Relaxed point defects in Ba2YInTe5 (Cmc21)

Each is one defect in a periodic cell, named by the atoms that it adds and removes. Nearby atoms may have rearranged, and its site needn't be the most stable one. Unless it was free, the lattice is the bulk crystal's, which may come from another functional.

Ba in place of one Te atom (Ba13In6Te29Y6, charge +1, atomic moments summing to 0.6 μB), relaxed in r2SCAN+rVV10:
54
Lattice="-6.8172 -10.1138 0 6.8172 -10.1138 0 0 0 14.1897" pbc="T T T"
Ba -0.001 -17.688 0.031
Ba -2.277 -7.66 0.029
Ba 2.27 -7.661 0.035
Te 0 -14.139 0.24
Te -2.288 -4.12 0.333
Te 2.289 -4.121 0.337
Te 0.003 -0.996 1.925
Te -2.298 -11.034 1.965
Te 2.297 -11.035 1.965
Y -2.203 -14.294 2.282
Y 2.206 -14.294 2.282
Y 0 -4.261 2.309
Te -4.545 -7.169 2.581
Te -0.009 -7.225 2.645
Te 4.54 -7.169 2.581
In -4.575 -11.317 3.585
In 4.574 -11.314 3.581
In -0.002 -11.2 3.608
Te 0.004 -13.961 4.515
Te -2.374 -3.963 4.459
Te 2.382 -3.968 4.459
Ba 0 -17.519 5.116
Ba 2.313 -7.584 5.244
Ba -2.321 -7.58 5.251
Te -4.639 -10.111 6.06
Te -0.001 -10.07 6.098
Te 4.642 -10.109 6.056
Ba 0.009 -3.011 6.65
Ba -2.26 -12.599 7.112
Ba 2.267 -12.596 7.113
Te 0.002 -6.203 7.487
Te -2.191 -16.171 7.551
Te 2.189 -16.168 7.555
Ba 0.001 -0.202 8.711
Te -2.36 -9.122 9.186
Te 2.363 -9.132 9.182
Y -2.264 -5.941 9.525
Y 2.266 -5.946 9.528
Te -4.681 -13.003 9.569
Te 4.685 -12.996 9.574
Y -0.004 -15.907 9.669
Te 0.007 -12.937 9.691
In 0.002 -8.954 10.71
In -4.789 -8.567 10.738
In 4.788 -8.576 10.743
Te 0.001 -6.205 11.678
Te -2.364 -16.075 11.802
Te 2.366 -16.064 11.79
Ba -2.335 -12.513 12.223
Ba 2.34 -12.51 12.229
Ba 0.004 -2.622 12.449
Te -4.617 -10.071 13.109
Te 4.612 -10.07 13.116
Te -0.003 -10.142 13.183

Ba in place of one In atom (Ba13In5Te30Y6, charge -1), loosely relaxed in r2SCAN+rVV10:
54
Lattice="-6.8172 -10.1138 0 6.8172 -10.1138 0 0 0 14.1897" pbc="T T T"
Ba -0.004 -17.808 0.086
Ba -2.314 -7.82 0.052
Ba 2.307 -7.826 0.054
Te -2.23 -4.371 0.333
Te 2.226 -4.382 0.332
Te -0.002 -14.294 0.379
Te -2.687 -11.292 1.609
Te 2.687 -11.287 1.617
Te 0.003 -1.057 1.854
Y -2.287 -14.352 2.41
Y 2.285 -14.346 2.41
Y -0.001 -4.27 2.376
Te -0.003 -7.297 2.671
Te -4.527 -7.232 2.651
Te 4.518 -7.237 2.652
Ba -0.005 -10.712 3.281
In -4.621 -11.305 3.545
In 4.626 -11.301 3.546
Te 0 -13.925 4.546
Te -2.241 -3.889 4.579
Te 2.24 -3.89 4.579
Ba -0.002 -17.489 5.261
Ba -2.274 -7.45 5.387
Ba 2.272 -7.45 5.386
Te -4.549 -10.037 5.96
Te 4.553 -10.038 5.963
Te 0.006 -9.909 6.412
Ba -2.242 -12.491 7.143
Ba 2.249 -12.493 7.143
Ba 0.002 -2.385 7.161
Te -2.275 -15.98 7.494
Te 2.276 -15.981 7.498
Te 0.001 -5.842 7.513
Te -0.001 -19.124 8.879
Te -2.31 -9.104 8.993
Te 2.312 -9.104 8.992
Y -0.001 -15.961 9.526
Y -2.277 -5.879 9.534
Y 2.28 -5.88 9.533
Te -4.544 -13.003 9.726
Te 4.553 -13.002 9.73
Te 0.006 -12.981 9.766
In 0 -9.029 10.622
In -4.605 -8.913 10.602
In 4.603 -8.912 10.601
Te -2.253 -16.346 11.7
Te 2.256 -16.344 11.698
Te 0.001 -6.343 11.678
Ba -2.322 -12.755 12.394
Ba 2.323 -12.754 12.398
Ba 0.003 -2.698 12.366
Te -4.636 -10.174 13.003
Te 4.629 -10.176 13.001
Te -0.007 -10.242 13.094

Y in place of one Te atom (Ba12In6Te29Y7, charge +1), relaxed in r2SCAN+rVV10:
54
Lattice="-6.8172 -10.1138 0 6.8172 -10.1138 0 0 0 14.1897" pbc="T T T"
Te 0.001 -14.203 0.34
Te -2.234 -4.14 0.366
Te 2.237 -4.131 0.372
Te -2.334 -11.024 2.025
Te 2.336 -11.018 2.02
Te 0.007 -0.918 1.972
Y -2.272 -14.262 2.329
Y 2.279 -14.262 2.326
Y 0.002 -4.252 2.388
Te -4.422 -7.149 2.505
Te 4.417 -7.148 2.508
Te -0.011 -7.216 2.662
In 0.001 -11.203 3.603
In -4.611 -11.275 3.676
In 4.613 -11.275 3.661
Te 0.008 -13.957 4.548
Te -2.318 -3.881 4.588
Te 2.327 -3.884 4.589
Ba 0.001 -17.455 4.684
Ba -2.293 -7.553 5.284
Ba 2.282 -7.556 5.274
Te 0.001 -10.071 6.083
Te -4.677 -10.037 6.196
Te 4.682 -10.028 6.176
Ba 0.006 -2.771 7.082
Ba -2.249 -12.575 7.159
Ba 2.262 -12.575 7.162
Te 0 -6.114 7.473
Te -2.013 -16.315 7.59
Te 1.997 -16.324 7.6
Y -0.016 -18.766 7.99
Te -2.269 -9.187 9.121
Te 2.302 -9.19 9.123
Y -2.272 -6.062 9.543
Y 2.268 -6.059 9.546
Te -4.544 -13.142 9.635
Te 4.557 -13.138 9.635
Te 0.007 -12.823 9.75
Y -0.022 -15.701 9.883
In -4.921 -9.033 10.453
In 4.929 -8.988 10.501
In 0.013 -9.047 10.709
Te -2.336 -16.307 11.741
Te 2.311 -16.33 11.712
Te -0.003 -6.26 11.657
Ba -2.346 -12.634 12.335
Ba 2.354 -12.647 12.332
Ba 0.004 -2.578 12.3
Te -4.584 -10.116 13.044
Te 4.575 -10.119 13.062
Te 0.003 -10.22 13.197
Ba -2.246 -7.704 14.149
Ba -0.001 -17.772 14.177
Ba 2.235 -7.701 14.162

Y in place of one Te atom (Ba12In6Te29Y7, charge +3), loosely relaxed in r2SCAN+rVV10:
54
Lattice="-6.8172 -10.1138 0 6.8172 -10.1138 0 0 0 14.1897" pbc="T T T"
Ba 0 -17.715 0.048
Te -0.001 -14.177 0.302
Te -2.243 -4.127 0.322
Te 2.245 -4.127 0.33
Te 2.328 -10.976 2.044
Te 0.005 -0.915 1.982
Te -2.342 -10.971 2.051
Y -2.271 -14.227 2.301
Y 2.274 -14.227 2.297
Y 0.001 -4.241 2.357
Te -4.417 -7.118 2.493
Te 4.414 -7.117 2.494
Te -0.009 -7.211 2.647
In -0.004 -11.156 3.63
In -4.624 -11.301 3.674
In 4.615 -11.302 3.653
Te 0.008 -13.932 4.52
Te -2.322 -3.898 4.564
Te 2.33 -3.901 4.569
Ba 0.001 -17.404 4.677
Ba -2.304 -7.562 5.23
Ba 2.294 -7.558 5.221
Te 0.003 -10.055 6.135
Te -4.701 -10.046 6.19
Te 4.693 -10.038 6.163
Ba 0.003 -2.821 7.029
Ba -2.254 -12.61 7.101
Ba 2.265 -12.616 7.109
Te -0.001 -6.186 7.473
Te -1.99 -16.366 7.595
Te 1.982 -16.384 7.616
Y -0.023 -18.791 7.858
Te 2.405 -9.257 9.16
Te -2.397 -9.231 9.166
Y -2.25 -6.036 9.522
Y 2.259 -6.047 9.52
Te -4.539 -13.163 9.602
Te 4.558 -13.144 9.61
Te 0.003 -12.793 9.717
Y -0.014 -15.666 9.855
In 0.004 -9.095 10.726
In -4.844 -8.885 10.712
In 4.868 -8.918 10.703
Te 0.004 -6.315 11.638
Te 2.316 -16.308 11.748
Te -2.323 -16.333 11.752
Ba -2.34 -12.622 12.31
Ba 2.347 -12.613 12.309
Ba 0.01 -2.677 12.25
Te -4.649 -10.152 13.134
Te 4.656 -10.16 13.138
Te -0.004 -10.232 13.214
Ba -2.22 -7.683 14.17
Ba 2.215 -7.69 14.176

Y in place of one Te atom (Ba12In6Te29Y7, charge +5), relaxed in r2SCAN+rVV10:
54
Lattice="-6.8172 -10.1138 0 6.8172 -10.1138 0 0 0 14.1897" pbc="T T T"
Ba 0.003 -18.008 0.026
Te -2.26 -4.209 0.283
Te 2.28 -4.216 0.273
Y -0.006 -12.21 1.158
Te 0.014 -1.067 1.873
Te -2.395 -10.872 2.034
Te 2.425 -10.932 2.012
Y 0.015 -4.206 2.311
Y -2.769 -14.65 2.573
Y 2.775 -14.61 2.575
Te -4.486 -7.354 2.581
Te 4.476 -7.389 2.582
Te 0.002 -7.294 2.595
Te -0.009 -14.023 3.525
In 0.021 -10.018 3.485
In -4.703 -11.283 3.72
In 4.731 -11.287 3.72
Te -2.071 -3.918 4.663
Te 2.092 -3.914 4.665
Ba 0.001 -17.561 5.206
Ba -2.295 -7.55 5.404
Ba 2.296 -7.547 5.416
Te -4.579 -10.034 6.098
Te 4.59 -10.034 6.095
Te 0.005 -10.13 6.157
Ba -2.311 -12.581 7.114
Ba 2.328 -12.574 7.122
Ba 0.007 -2.416 7.18
Te -2.245 -16.048 7.422
Te 2.254 -16.041 7.416
Te 0.003 -5.991 7.509
Te 0.012 -19.274 9.035
Te -2.349 -9.226 9.036
Te 2.368 -9.222 9.038
Y 0.005 -16.05 9.453
Y -2.301 -5.998 9.473
Y 2.304 -5.994 9.474
Te -4.605 -13.123 9.608
Te 4.622 -13.125 9.611
Te 0.008 -13.05 9.598
In 0.007 -9.003 10.507
In -4.597 -9.012 10.742
In 4.615 -9.008 10.739
Te -2.21 -16.378 11.709
Te 2.218 -16.376 11.707
Te 0.002 -6.407 11.67
Ba -2.41 -12.812 11.96
Ba 2.422 -12.807 11.964
Ba 0.009 -2.635 12.222
Te -0.002 -10.43 12.99
Te -4.513 -10.309 13.145
Te 4.523 -10.307 13.142
Ba -2.283 -7.787 14.109
Ba 2.285 -7.796 14.104

Y in place of one Te atom (Ba12In6Te29Y7, charge -1), loosely relaxed in r2SCAN+rVV10:
54
Lattice="-6.8172 -10.1138 0 6.8172 -10.1138 0 0 0 14.1897" pbc="T T T"
Te 0.018 -14.343 0.33
Te 2.239 -4.196 0.342
Te -2.215 -4.212 0.388
Te -2.182 -11.176 1.722
Te 2.326 -11.078 1.942
Te 0.019 -1.008 1.922
Y 2.287 -14.296 2.32
Y -2.307 -14.236 2.36
Y 0.061 -4.18 2.444
Te -4.406 -7.195 2.5
Te 4.453 -7.164 2.518
Te -0.045 -7.194 2.686
In -0.031 -11.265 3.461
In 4.624 -11.308 3.555
In -4.426 -10.702 3.725
Te 0.015 -14 4.535
Te -2.333 -3.885 4.605
Te 2.342 -3.736 4.58
Ba 0.049 -17.567 4.736
Ba 2.266 -7.411 5.252
Ba -2.388 -7.648 5.371
Te -0.031 -10.106 5.947
Te 4.551 -10.024 6.055
Te -4.859 -10.017 6.831
Ba 2.227 -12.574 7.149
Ba -0.02 -2.722 7.075
Ba -2.318 -12.537 7.156
Te -0.029 -6.087 7.479
Te -2.021 -16.196 7.557
Te 2.013 -16.194 7.573
Y -0.266 -18.709 8.012
Te 2.231 -9.17 9.003
Te -2.336 -9.137 9.123
Y 2.3 -6.071 9.549
Y -2.274 -6.022 9.553
Te -4.548 -13.193 9.691
Te 4.546 -13.088 9.657
Te -0.002 -12.818 9.762
Y 0.078 -15.717 9.893
In 4.836 -9.33 10.448
In -5.057 -8.81 10.389
In -0.006 -9 10.635
Te -2.259 -16.467 11.686
Te 0.022 -6.249 11.672
Te 2.399 -16.253 11.792
Ba -2.314 -12.694 12.388
Ba 2.336 -12.707 12.387
Ba -0.001 -2.584 12.361
Te -4.568 -10.108 12.904
Te 0.048 -10.209 13.091
Te 4.513 -10.174 13.085
Ba -2.214 -7.77 14.147
Ba 0.001 -17.877 14.17
Ba 2.231 -7.711 14.176

Y in place of one Te atom (Ba12In6Te29Y7, charge +2, atomic moments summing to 0.6 μB), relaxed in r2SCAN+rVV10:
54
Lattice="-6.8172 -10.1138 0 6.8172 -10.1138 0 0 0 14.1897" pbc="T T T"
Ba -0.001 -17.748 0.023
Te 0.001 -14.194 0.325
Te -2.24 -4.135 0.353
Te 2.244 -4.132 0.357
Te -2.336 -11.005 2.04
Te 2.335 -11.006 2.036
Te 0.008 -0.913 1.985
Y -2.269 -14.254 2.322
Y 2.275 -14.252 2.32
Y 0.002 -4.248 2.377
Te -4.416 -7.139 2.5
Te 4.413 -7.14 2.503
Te -0.009 -7.212 2.655
In 0 -11.19 3.619
In -4.613 -11.286 3.679
In 4.616 -11.284 3.666
Te 0.008 -13.95 4.542
Te -2.317 -3.888 4.58
Te 2.327 -3.892 4.583
Ba 0.002 -17.442 4.66
Ba 2.283 -7.559 5.248
Ba -2.294 -7.558 5.258
Te 0.001 -10.067 6.109
Te -4.693 -10.035 6.198
Te 4.688 -10.031 6.183
Ba -2.249 -12.59 7.131
Ba 2.259 -12.593 7.135
Ba 0.004 -2.794 7.062
Te 0 -6.147 7.477
Te -2.002 -16.334 7.593
Te 1.991 -16.342 7.602
Y -0.017 -18.765 7.932
Te -2.332 -9.2 9.129
Te 2.341 -9.216 9.129
Y -2.264 -6.042 9.529
Y 2.266 -6.047 9.53
Te -4.539 -13.149 9.621
Te 4.552 -13.137 9.624
Te 0.006 -12.79 9.734
Y -0.014 -15.662 9.861
In -4.895 -8.956 10.571
In 4.901 -8.963 10.586
In 0.004 -9.066 10.716
Te 0.001 -6.284 11.641
Te -2.32 -16.329 11.731
Te 2.308 -16.325 11.717
Ba -2.342 -12.637 12.326
Ba 2.349 -12.636 12.328
Ba 0.005 -2.633 12.282
Te -4.612 -10.136 13.073
Te 4.611 -10.138 13.086
Te -0.003 -10.224 13.205
Ba -2.238 -7.695 14.163
Ba 2.231 -7.699 14.172

Y in place of one Te atom (Ba12In6Te29Y7, charge +4, atomic moments summing to 0.6 μB), loosely relaxed in r2SCAN+rVV10:
54
Lattice="-6.8172 -10.1138 0 6.8172 -10.1138 0 0 0 14.1897" pbc="T T T"
Ba 0.001 -17.972 0.038
Te -2.209 -4.306 0.274
Te 2.225 -4.306 0.269
Y 0.01 -12.123 1.299
Te -2.607 -11.114 1.94
Te 2.638 -11.137 1.918
Te 0.01 -1.096 1.86
Y 0.011 -4.26 2.321
Y -2.748 -14.499 2.552
Y 2.763 -14.501 2.556
Te -4.493 -7.284 2.577
Te -0.002 -7.35 2.61
Te 4.492 -7.283 2.574
In 0.004 -10.114 3.445
Te 0.004 -13.966 3.667
In -4.753 -11.316 3.718
In 4.769 -11.324 3.716
Te -2.067 -3.943 4.674
Te 2.084 -3.939 4.673
Ba 0.002 -17.518 5.186
Ba -2.295 -7.541 5.381
Ba 2.297 -7.538 5.379
Te 0.005 -10.096 6.131
Te -4.588 -10.029 6.069
Te 4.601 -10.026 6.062
Ba -2.296 -12.556 7.109
Ba 2.316 -12.549 7.114
Ba 0.007 -2.41 7.214
Te -2.252 -16.026 7.42
Te 2.258 -16.017 7.416
Te 0.004 -5.977 7.502
Te 0.011 -19.223 8.956
Te -2.337 -9.204 9.015
Te 2.35 -9.201 9.011
Y 0.004 -16.019 9.456
Y -2.292 -5.981 9.48
Y 2.296 -5.978 9.481
Te -4.569 -13.102 9.638
Te 4.59 -13.106 9.642
Te 0.012 -13.021 9.638
In 0.007 -9.026 10.529
In -4.613 -9.001 10.684
In 4.626 -8.997 10.674
Te -2.214 -16.382 11.703
Te 2.22 -16.383 11.703
Te 0.003 -6.424 11.677
Ba -2.391 -12.823 12.074
Ba 2.406 -12.815 12.078
Ba 0.009 -2.673 12.242
Te 0.001 -10.395 13.036
Te -4.557 -10.284 13.086
Te 4.565 -10.281 13.075
Ba -2.291 -7.831 14.143
Ba 2.295 -7.832 14.145

Y in place of one Ba atom (Ba11In6Te30Y7, charge +1), relaxed in r2SCAN+rVV10:
54
Lattice="-6.8172 -10.1138 0 6.8172 -10.1138 0 0 0 14.1897" pbc="T T T"
Ba -0.001 -17.822 0.048
Ba -2.313 -7.731 0.104
Ba 2.306 -7.732 0.107
Te -0.001 -14.31 0.374
Te -2.305 -4.247 0.38
Te 2.303 -4.246 0.376
Te 0.005 -1.024 1.824
Te -2.274 -11.083 1.936
Te 2.285 -11.084 1.936
Y -2.257 -14.302 2.421
Y 2.255 -14.304 2.419
Y 0.001 -4.216 2.39
Te -0.003 -7.208 2.624
Te -4.721 -7.193 2.815
Te 4.71 -7.191 2.81
In 0.002 -11.26 3.585
In -4.596 -11.197 3.556
In 4.602 -11.201 3.555
Te 0.002 -13.993 4.611
Te -2.274 -3.78 4.585
Te 2.272 -3.78 4.583
Y -0.004 -17.511 5.215
Ba -2.271 -7.497 5.241
Ba 2.266 -7.494 5.241
Te -4.763 -9.832 5.931
Te 4.765 -9.829 5.929
Te 0.001 -10.039 6.024
Ba -2.299 -12.485 7.129
Ba 2.3 -12.485 7.127
Ba 0.005 -2.401 7.155
Te -2.156 -16.093 7.292
Te 2.154 -16.089 7.292
Te 0 -5.924 7.407
Te 0.003 -19.284 9.031
Te -2.283 -9.152 8.972
Te 2.286 -9.152 8.972
Y -0.002 -16.035 9.449
Y -2.293 -5.937 9.42
Y 2.292 -5.936 9.42
Te -4.523 -13.066 9.688
Te 4.529 -13.063 9.685
Te 0.005 -13.045 9.67
In 0.001 -8.994 10.637
In -4.534 -9.01 10.67
In 4.535 -9.015 10.669
Te -2.28 -16.4 11.612
Te 2.277 -16.397 11.612
Te -0.001 -6.283 11.595
Ba -2.258 -12.76 12.331
Ba 2.262 -12.761 12.334
Ba 0.001 -2.689 12.336
Te -4.555 -10.223 13.117
Te -0.003 -10.18 13.1
Te 4.547 -10.223 13.119

In in place of one Te atom (Ba12In7Te29Y6, charge +1), loosely relaxed in r2SCAN+rVV10:
54
Lattice="-6.8172 -10.1138 0 6.8172 -10.1138 0 0 0 14.1897" pbc="T T T"
Ba -2.278 -7.701 0.014
Ba 2.254 -7.698 0.025
Te 0.009 -14.271 0.335
Te -2.267 -4.19 0.345
Te 2.261 -4.178 0.357
Te -2.313 -11.08 1.962
Te 2.361 -11.056 1.993
Te 0.011 -0.972 1.975
Y -2.262 -14.324 2.358
Y 2.276 -14.316 2.361
Y -0.004 -4.236 2.382
Te -4.524 -7.201 2.574
Te -0.016 -7.214 2.638
Te 4.514 -7.209 2.575
In 0.013 -11.218 3.547
In -4.57 -11.227 3.672
In 4.617 -11.193 3.708
Te 0.004 -13.947 4.535
Te 2.312 -3.873 4.562
Te -2.3 -3.846 4.575
Ba -0.006 -17.508 5.08
Ba 2.292 -7.519 5.249
Ba -2.308 -7.507 5.254
Te 0.004 -10.045 6.005
Te -4.657 -10.013 6.167
Te 4.683 -9.999 6.239
Ba 0.011 -2.648 7.025
Ba -2.269 -12.531 7.11
Ba 2.267 -12.542 7.12
Te -0.01 -6.01 7.442
Te 2.139 -16.167 7.517
Te -2.188 -16.104 7.492
In 0.012 -19.273 8.827
Te -2.136 -9.113 8.952
Te 2.192 -9.095 8.989
Y -2.279 -5.93 9.489
Y 2.259 -5.919 9.49
Y -0.047 -15.733 9.597
Te 4.576 -13.017 9.65
Te -4.566 -13.015 9.664
Te 0 -12.838 9.714
In -4.483 -9.141 10.468
In 4.542 -9.001 10.525
In 0.016 -8.966 10.728
Te 2.231 -16.464 11.592
Te -2.299 -16.363 11.644
Te -0.018 -6.235 11.662
Ba 2.308 -12.733 12.329
Ba -0.005 -2.633 12.334
Ba -2.307 -12.72 12.351
Te -4.569 -10.178 13.036
Te 4.545 -10.162 13.048
Te -0.002 -10.213 13.158
Ba -0.002 -17.804 14.181

In in place of one Te atom (Ba12In7Te29Y6, charge +3), relaxed in r2SCAN+rVV10:
54
Lattice="-6.8172 -10.1138 0 6.8172 -10.1138 0 0 0 14.1897" pbc="T T T"
Ba 0.007 -17.735 0.092
Ba -2.231 -7.685 0.074
Ba 2.265 -7.677 0.082
Te -2.249 -4.172 0.322
Te 0.023 -14.262 0.351
Te 2.263 -4.204 0.368
Te 2.315 -11.054 1.909
Te 0.004 -0.96 1.884
Te -2.241 -11.044 1.952
Y -2.253 -14.315 2.399
Y 2.31 -14.297 2.378
Y -0.012 -4.204 2.383
Te -4.506 -7.161 2.595
Te 0.011 -7.19 2.632
Te 4.538 -7.173 2.612
In -4.573 -11.189 3.543
In 0.063 -11.188 3.567
In 4.58 -11.175 3.58
Te 0.039 -13.918 4.547
Te 2.266 -3.819 4.535
Te -2.262 -3.794 4.563
Ba 0.03 -17.518 5.129
Ba -2.262 -7.455 5.213
Ba 2.295 -7.434 5.208
Te -4.605 -9.958 5.99
Te 0.051 -9.984 6.034
Te 4.602 -9.961 6.035
Ba -2.331 -12.36 6.732
Ba 2.339 -12.463 7.027
Ba 0.02 -2.441 7.074
Te 2.276 -15.95 7.425
Te 0.031 -5.911 7.446
Te -2.143 -15.936 7.525
Te 2.293 -9.152 8.961
Te -2.225 -9.132 8.963
Te 0.096 -19.561 9.081
Y 0.221 -16.618 9.429
Y 2.228 -6.002 9.478
Y -2.246 -5.861 9.467
In -1.468 -13.978 9.728
Te -4.247 -13.044 9.722
Te 4.517 -12.973 9.695
In 4.542 -9.108 10.644
In 0.019 -8.883 10.639
In -4.392 -9.06 10.738
Te -2.155 -16.385 11.571
Te 2.296 -16.389 11.629
Te 0.026 -6.206 11.656
Ba 2.322 -12.731 12.411
Ba 0.018 -2.587 12.352
Ba -2.334 -12.53 12.777
Te 0.067 -10.165 13.039
Te -4.622 -10.119 13.224
Te 4.554 -10.141 13.151

In in place of one Te atom (Ba12In7Te29Y6, charge -1), loosely relaxed in r2SCAN+rVV10:
54
Lattice="-6.8172 -10.1138 0 6.8172 -10.1138 0 0 0 14.1897" pbc="T T T"
Ba -0.024 -17.831 0.005
Ba 2.259 -7.701 0.007
Te 0 -14.315 0.34
Te -2.26 -4.219 0.356
Te 2.244 -4.185 0.377
Te -2.201 -11.137 1.833
Te 2.307 -11.129 1.838
Te -0.035 -1.026 1.886
Y 2.264 -14.356 2.356
Y -2.271 -14.34 2.365
Y -0.004 -4.254 2.403
Te -4.541 -7.233 2.594
Te -0.025 -7.237 2.646
Te 4.487 -7.22 2.591
In 0.043 -11.26 3.506
In -4.517 -11.25 3.477
In 4.527 -11.267 3.57
Te 0.01 -13.97 4.557
Te -2.322 -3.904 4.57
Te 2.295 -3.861 4.551
Ba -0.058 -17.578 5.137
Ba -2.328 -7.529 5.298
Ba 2.266 -7.492 5.308
Te -4.653 -10.066 5.954
Te 0.01 -10.065 5.968
Te 4.581 -10.063 6.029
Ba 2.273 -12.556 7.138
Ba -2.302 -12.455 7.143
Ba -0.014 -2.535 7.064
Te -2.255 -15.977 7.486
Te -0.06 -5.962 7.463
Te 2.078 -16.268 7.601
In 0.3 -19.05 8.375
Te 2.423 -9.017 9.019
Te -2.152 -9.159 9.103
Y 2.24 -5.876 9.496
Y -2.325 -6.016 9.568
Y -0.143 -15.819 9.692
Te 4.548 -13.098 9.669
Te -4.59 -12.951 9.694
Te 0.006 -12.885 9.716
In 4.961 -8.687 10.471
In -4.703 -9.289 10.554
In 0.154 -8.988 10.641
Te 2.196 -16.435 11.686
Te -0.019 -6.248 11.674
Te -2.413 -16.167 11.754
Ba 2.32 -12.748 12.34
Ba -2.295 -12.652 12.37
Ba -0.018 -2.577 12.365
Te 4.535 -10.09 12.92
Te 0.042 -10.19 13.104
Te -4.544 -10.196 13.214
Ba -2.278 -7.714 14.175

In in place of one Te atom (Ba12In7Te29Y6, charge -3), relaxed in r2SCAN+rVV10:
54
Lattice="-6.8172 -10.1138 0 6.8172 -10.1138 0 0 0 14.1897" pbc="T T T"
Ba 2.264 -7.744 0.007
Te -0.032 -14.437 0.391
Te -2.26 -4.261 0.384
Te 2.25 -4.264 0.41
Te 2.094 -11.248 1.639
Te -2.323 -11.15 1.826
Te -0.03 -1.007 1.941
Y -2.28 -14.362 2.401
Y 2.297 -14.288 2.42
Y -0.06 -4.161 2.476
Te 4.572 -7.256 2.64
Te -4.531 -7.205 2.597
Te 0.029 -7.184 2.652
In -0.015 -11.255 3.401
In -4.579 -11.229 3.522
In 4.337 -10.661 3.667
Te -0.014 -13.925 4.573
Te 2.31 -3.846 4.593
Te -2.293 -3.698 4.579
Ba 0.073 -17.443 5.271
Ba -2.246 -7.355 5.286
Ba 2.398 -7.544 5.364
Te 0.052 -10.025 5.853
Te -4.516 -10 5.978
Te 5.002 -9.882 6.597
Ba -2.214 -12.41 7.128
Ba 2.399 -12.338 7.148
Ba 0.091 -2.523 7.123
Te -2.265 -15.874 7.482
Te 2.296 -15.821 7.453
Te 0.031 -5.958 7.527
In -0.155 -18.774 8.684
Te -2.354 -9.009 8.912
Te 2.177 -9.103 9.068
Y 0.033 -15.812 9.592
Y 2.353 -6.029 9.569
Y -2.35 -5.903 9.561
Te -4.479 -13.091 9.741
Te 0.023 -12.81 9.708
Te 4.616 -12.967 9.783
In -4.886 -10.054 10.036
In 4.725 -9.612 10.479
In -0.148 -9.011 10.597
Te 2.249 -16.353 11.643
Te -2.247 -16.412 11.668
Te -0.011 -6.26 11.676
Ba -2.271 -12.831 12.427
Ba 2.247 -12.824 12.421
Ba 0.014 -2.614 12.495
Te -4.503 -10.177 12.868
Te -0.042 -10.199 13.056
Te 4.466 -10.258 13.208
Ba 0.017 -17.915 14.116
Ba -2.296 -7.721 14.172

In in place of one Te atom (Ba12In7Te29Y6, charge +2, atomic moments summing to 0.6 μB), relaxed in r2SCAN+rVV10:
54
Lattice="-6.8172 -10.1138 0 6.8172 -10.1138 0 0 0 14.1897" pbc="T T T"
Ba -0.002 -17.778 0.021
Ba -2.262 -7.699 0.025
Ba 2.247 -7.706 0.029
Te 0.005 -14.25 0.333
Te -2.267 -4.179 0.343
Te 2.266 -4.175 0.348
Te -2.337 -11.044 2.004
Te 2.362 -11.032 2.021
Te 0.009 -0.96 1.988
Y -2.264 -14.3 2.354
Y 2.275 -14.295 2.357
Y -0.001 -4.236 2.378
Te -4.508 -7.184 2.558
Te -0.012 -7.212 2.635
Te 4.498 -7.187 2.557
In 0.008 -11.198 3.569
In -4.6 -11.229 3.702
In 4.627 -11.203 3.719
Te 0.005 -13.934 4.539
Te -2.299 -3.85 4.579
Te 2.31 -3.87 4.571
Ba -0.005 -17.485 4.998
Ba -2.302 -7.511 5.23
Ba 2.287 -7.518 5.227
Te 0.002 -10.04 6.039
Te -4.675 -9.991 6.213
Te 4.69 -9.982 6.249
Ba 0.007 -2.664 7.049
Ba -2.263 -12.559 7.108
Ba 2.26 -12.566 7.112
Te -0.008 -6.04 7.438
Te -2.154 -16.173 7.508
Te 2.109 -16.221 7.531
In 0.039 -19.074 8.532
Te -2.198 -9.155 8.972
Te 2.227 -9.151 8.984
Y -2.264 -5.942 9.483
Y 2.247 -5.931 9.48
Y -0.038 -15.733 9.616
Te 4.555 -13.052 9.645
Te -4.551 -13.046 9.657
Te 0.001 -12.845 9.712
In -4.504 -9.054 10.571
In 4.553 -8.995 10.568
In 0.012 -9.002 10.725
Te -2.298 -16.397 11.643
Te 2.252 -16.434 11.616
Te -0.014 -6.271 11.648
Ba -2.304 -12.719 12.344
Ba 2.308 -12.722 12.332
Ba -0.001 -2.691 12.305
Te 4.601 -10.184 13.046
Te -4.607 -10.199 13.058
Te -0.005 -10.225 13.165

In in place of one Ba atom (Ba11In7Te30Y6, charge +1), relaxed in r2SCAN+rVV10:
54
Lattice="-6.8172 -10.1138 0 6.8172 -10.1138 0 0 0 14.1897" pbc="T T T"
Ba -2.269 -7.701 0.024
Ba 2.259 -7.695 0.02
Te 0.002 -14.278 0.363
Te -2.275 -4.183 0.462
Te 2.28 -4.175 0.473
Te -2.22 -11.061 1.918
Te 2.233 -11.064 1.916
Te 0.007 -0.811 2.01
Y 2.204 -14.251 2.436
Y -2.193 -14.245 2.44
Y -0.002 -4.287 2.473
Te -4.643 -7.186 2.641
Te 4.633 -7.183 2.644
Te -0.007 -7.229 2.656
In -4.443 -11.343 3.585
In 4.449 -11.349 3.587
In 0.005 -11.306 3.662
In -0.006 -18.692 3.975
Te 0.006 -13.987 4.636
Te -2.291 -3.842 4.642
Te 2.3 -3.837 4.64
Ba -2.315 -7.453 5.303
Ba 2.305 -7.448 5.301
Te -4.798 -9.81 5.851
Te 4.775 -9.814 5.853
Te -0.002 -9.991 6.052
Ba -2.268 -12.502 7.22
Ba 2.274 -12.499 7.223
Ba 0.001 -2.396 7.214
Te -2.27 -16.016 7.437
Te 2.271 -16.013 7.44
Te 0 -5.897 7.448
Te 0 -19.212 9.026
Te -2.293 -9.115 8.999
Te 2.296 -9.114 8.998
Y -0.001 -16.001 9.406
Y -2.299 -5.867 9.461
Y 2.299 -5.867 9.46
Te -4.551 -12.984 9.742
Te 0.003 -13.001 9.744
Te 4.559 -12.983 9.745
In 0.002 -8.995 10.642
In -4.551 -8.993 10.688
In 4.55 -8.994 10.69
Te -2.284 -16.366 11.657
Te 2.281 -16.367 11.657
Te -0.001 -6.278 11.656
Ba -2.28 -12.748 12.353
Ba 2.284 -12.747 12.354
Ba 0.003 -2.66 12.364
Te -4.556 -10.201 13.148
Te -0.003 -10.195 13.106
Te 4.547 -10.2 13.151
Ba -0.004 -17.749 14.06
